Relaxed structures from a DFT study of OSiO adsorbed on Al/Rh-terminated RhAl(110)

They can include metastable forms and reference structures, such as a clean host or a free molecule. Learned potentials proposed many of the starting structures, and made any amorphous part.

A slab (Al32O2Rh32Si), relaxed in rev-vdW-DF2 with the first 32 atoms held:
67
Lattice="10.3569 0 0 -3.4523 9.7646 0 0 0 22.5" pbc="T T F"
Rh 0.863 1.221 6
Al 3.452 1.221 6
Rh 6.042 1.221 6
Al 8.631 1.221 6
Al 0 3.662 6
Rh 2.589 3.662 6
Al 5.178 3.662 6
Rh 7.768 3.662 6
Rh -0.863 6.103 6
Al 1.726 6.103 6
Rh 4.315 6.103 6
Al 6.905 6.103 6
Al -1.726 8.544 6
Rh 0.863 8.544 6
Al 3.452 8.544 6
Rh 6.042 8.544 6
Al 0 0 8.114
Rh 2.589 0 8.114
Al 5.178 0 8.114
Rh 7.768 0 8.114
Rh -0.863 2.441 8.114
Al 1.726 2.441 8.114
Rh 4.315 2.441 8.114
Al 6.905 2.441 8.114
Al -1.726 4.882 8.114
Rh 0.863 4.882 8.114
Al 3.452 4.882 8.114
Rh 6.042 4.882 8.114
Rh -2.589 7.324 8.114
Al 0 7.324 8.114
Rh 2.589 7.324 8.114
Al 5.179 7.324 8.114
Rh 0.871 1.221 10.186
Al 3.451 1.219 10.246
Rh 6.039 1.216 10.187
Al 8.633 1.23 10.236
Al 5.157 3.632 10.196
Rh 2.587 3.658 10.187
Rh 7.764 3.665 10.176
Rh -0.861 6.096 10.198
Al 1.734 6.108 10.235
Rh 4.32 6.1 10.176
Al 6.909 6.109 10.243
Al -1.723 8.549 10.224
Rh 6.035 8.543 10.198
Rh 0.861 8.551 10.186
Al -0.011 3.67 10.259
Al 3.464 8.537 10.259
Rh 4.322 2.45 12.24
Rh 6.034 4.872 12.218
Rh 7.758 7.309 12.233
Rh -0.872 9.752 12.247
Rh 7.768 0.028 12.251
Rh -0.856 2.451 12.25
Rh 0.89 4.892 12.251
Rh 2.597 7.333 12.25
Al 5.184 0.007 12.415
Al 1.732 2.449 12.415
Al 6.934 2.496 12.442
Al 3.494 4.928 12.442
Al 0.002 7.306 12.411
Al 6.888 9.76 12.411
Al -1.548 4.802 12.995
Al 5.044 7.462 12.994
Si 6.743 5.872 14.128
O 8.177 5.35 14.657
O 5.769 7.047 14.657

A slab (Al32O2Rh32Si), relaxed in rev-vdW-DF2 with the first 32 atoms held:
67
Lattice="10.3569 0 0 -3.4523 9.7646 0 0 0 22.5" pbc="T T F"
Rh 0.863 1.221 6
Al 3.452 1.221 6
Rh 6.042 1.221 6
Al 8.631 1.221 6
Al 0 3.662 6
Rh 2.589 3.662 6
Al 5.178 3.662 6
Rh 7.768 3.662 6
Rh -0.863 6.103 6
Al 1.726 6.103 6
Rh 4.315 6.103 6
Al 6.905 6.103 6
Al -1.726 8.544 6
Rh 0.863 8.544 6
Al 3.452 8.544 6
Rh 6.042 8.544 6
Al 0 0 8.114
Rh 2.589 0 8.114
Al 5.178 0 8.114
Rh 7.768 0 8.114
Rh -0.863 2.441 8.114
Al 1.726 2.441 8.114
Rh 4.315 2.441 8.114
Al 6.905 2.441 8.114
Al -1.726 4.882 8.114
Rh 0.863 4.882 8.114
Al 3.452 4.882 8.114
Rh 6.042 4.882 8.114
Rh -2.589 7.324 8.114
Al 0 7.324 8.114
Rh 2.589 7.324 8.114
Al 5.179 7.324 8.114
Rh 0.867 1.217 10.177
Al 3.454 1.223 10.24
Rh 6.033 1.227 10.175
Al 8.624 1.21 10.221
Al -0.005 3.667 10.237
Rh 2.594 3.658 10.177
Al 5.177 3.659 10.24
Rh 7.772 3.666 10.212
Al 1.72 6.106 10.237
Rh 4.32 6.101 10.177
Al 6.906 6.09 10.243
Al -1.714 8.547 10.243
Rh 0.86 8.538 10.212
Rh 6.047 8.54 10.161
Al 3.46 8.553 10.221
Rh -0.877 6.113 10.273
Rh 2.584 0.034 12.235
Rh 7.767 0.001 12.227
Rh 9.498 2.387 12.217
Rh 0.907 4.852 12.222
Rh 6.008 4.876 12.235
Rh 2.642 7.338 12.217
Rh 4.313 2.443 12.252
Rh 7.669 7.394 12.271
Al 5.209 0.029 12.426
Al 1.73 2.436 12.418
Al 6.887 2.403 12.427
Al 3.459 4.881 12.418
Al 5.17 7.351 12.447
Al 6.876 9.764 12.447
Al 8.613 4.723 12.587
Al 0.145 7.394 12.587
Si -1.755 6.735 14.258
O 8.538 5.112 14.374
O -0.249 7.339 14.374
